Relaxed structures from a DFT study of gaseous ReO(NH2); name: amidooxorhenium

They can include metastable forms and fragments. An ion may have rearranged or come apart. Learned potentials proposed many of the starting structures.

The neutral form of ReO(NH2) (2 H, 1 N, 1 O and 1 Re atoms, triplet), relaxed in ωB97X-D3(BJ):
5
pbc="F F F"
Re 0.818 -0.425 -0.711
O 0.413 -1.18 -2.144
N -0.231 0.368 0.66
H -1.233 0.457 0.731
H 0.232 0.78 1.464

The cation of ReO(NH2) (2 H, 1 N, 1 O and 1 Re atoms, charge +1, quartet), relaxed in ωB97X-D3(BJ):
5
pbc="F F F"
Re 0.883 -0.373 -0.675
O 0.46 -1.17 -2.059
N -0.237 0.357 0.631
H -1.253 0.353 0.652
H 0.146 0.832 1.451

The anion of ReO(NH2) (2 H, 1 N, 1 O and 1 Re atoms, charge -1, doublet), relaxed in ωB97X-D3(BJ):
5
pbc="F F F"
Re 0.671 -0.364 -0.812
O 0.753 -1.283 -2.245
N -0.34 0.375 0.703
H -1.3 0.336 1.002
H 0.215 0.935 1.351
